Relaxed structures: P21/m HfTe3(001) on P4/nmm PrSF(001)

2 cells of HfTe3(001) on 3 of PrSF(001), with [010] along [100]; the film is strained by +1.1% and +0.9% in the plane and −0.5% along its normal. The learned potential PET-MAD placed the film on the substrate, for up to three pairs of terminations. DFT then relaxed up to 6 Å on each side of the interface, with the rest of the substrate held and the rest of the film rigid, and the same atoms of each slab alone.

The interface (18 F, 8 Hf, 18 Pr, 18 S and 24 Te atoms), relaxed in r2SCAN+rVV10:
86
Lattice="3.9719 0 0 0 11.9158 0 0 0 51.84" pbc="T T F"
S 1.99 0 6.584
S 1.99 3.972 6.584
S 1.99 7.944 6.584
Pr 0.005 1.98 7.514
Pr 0.005 5.952 7.514
Pr 0.005 9.924 7.514
F 1.989 1.982 9.157
F 0.006 3.967 9.159
F 1.989 5.954 9.157
F 0.006 7.939 9.159
F 1.989 9.926 9.157
F 0.006 11.911 9.159
Pr 1.987 3.97 10.784
Pr 1.987 7.942 10.784
Pr 1.987 11.914 10.784
S 0 1.986 11.653
S 0 5.958 11.653
S 0 9.93 11.653
S 1.986 0 13.727
S 1.986 3.972 13.727
S 1.986 7.944 13.727
Pr 0 1.986 14.573
Pr 0 5.958 14.573
Pr 0 9.93 14.573
F 0 0 16.154
F 1.986 1.986 16.154
F 0 3.972 16.154
F 1.986 5.958 16.154
F 0 7.944 16.154
F 1.986 9.93 16.154
Pr 1.986 0 17.736
Pr 1.986 3.972 17.736
Pr 1.986 7.944 17.736
S 0 1.986 18.581
S 0 5.958 18.581
S 0 9.93 18.581
S 1.986 0 20.655
S 1.986 3.972 20.655
S 1.986 7.944 20.655
Pr 0 1.981 21.502
Pr 0 5.962 21.501
Pr 0 9.93 21.511
F 0 0.001 23.092
F 1.986 1.982 23.082
F 0 3.969 23.073
F 1.986 5.959 23.076
F 0 7.945 23.085
F 1.986 9.931 23.087
Pr 1.986 3.972 24.642
Pr 1.986 7.947 24.681
Pr 1.986 11.911 24.688
S 0 1.998 25.576
S 0 5.948 25.559
S 0 9.926 25.575
Te 1.983 8.264 28.496
Te 1.984 11.47 28.496
Te 1.982 2.31 28.739
Te 1.984 5.504 28.693
Hf 3.969 0.871 30.313
Hf 3.969 6.927 30.298
Te 3.97 3.909 31.444
Te 3.97 9.859 31.414
Te 1.983 6.9 32.449
Te 1.983 0.898 32.459
Hf 1.984 3.904 33.6
Hf 1.984 9.862 33.6
Te 0.001 2.459 35.223
Te 0.001 8.417 35.223
Te 3.967 5.317 35.263
Te 3.967 11.275 35.263
Te 1.981 0.94 38.607
Te 1.981 6.898 38.607
Te 1.986 3.779 38.677
Te 1.986 9.737 38.677
Hf 3.97 2.334 40.293
Hf 3.97 8.291 40.293
Te 3.97 5.33 41.446
Te 3.97 11.288 41.446
Te 1.983 2.344 42.47
Te 1.983 8.302 42.47
Hf 1.984 5.335 43.614
Hf 1.984 11.293 43.614
Te 3.969 0.781 45.274
Te 0.003 3.92 45.278
Te 3.969 6.739 45.274
Te 0.003 9.878 45.278

The strained slab of P21/m HfTe3(001) alone (8 Hf and 24 Te atoms), relaxed in r2SCAN+rVV10:
32
Lattice="3.9719 0 0 0 11.9158 0 0 0 30.24" pbc="T T F"
Te 1.983 2.306 6.791
Te 1.985 5.494 6.771
Te 1.983 8.264 6.791
Te 1.985 11.452 6.771
Hf 3.97 0.914 8.484
Hf 3.97 6.872 8.484
Te 3.97 3.899 9.613
Te 3.97 9.857 9.613
Te 1.984 0.914 10.631
Te 1.984 6.872 10.631
Hf 1.984 3.899 11.781
Hf 1.984 9.857 11.781
Te 0.001 2.454 13.403
Te 3.966 5.312 13.443
Te 0.001 8.412 13.403
Te 3.966 11.27 13.443
Te 1.981 0.935 16.788
Te 1.981 6.893 16.788
Te 1.986 3.774 16.857
Te 1.986 9.732 16.857
Hf 3.969 2.329 18.474
Hf 3.969 8.287 18.474
Te 3.97 5.326 19.627
Te 3.97 11.284 19.627
Te 1.983 2.339 20.65
Te 1.983 8.297 20.65
Hf 1.984 5.33 21.794
Hf 1.984 11.288 21.794
Te 3.969 0.776 23.455
Te 0.003 3.915 23.458
Te 3.969 6.734 23.455
Te 0.003 9.873 23.458
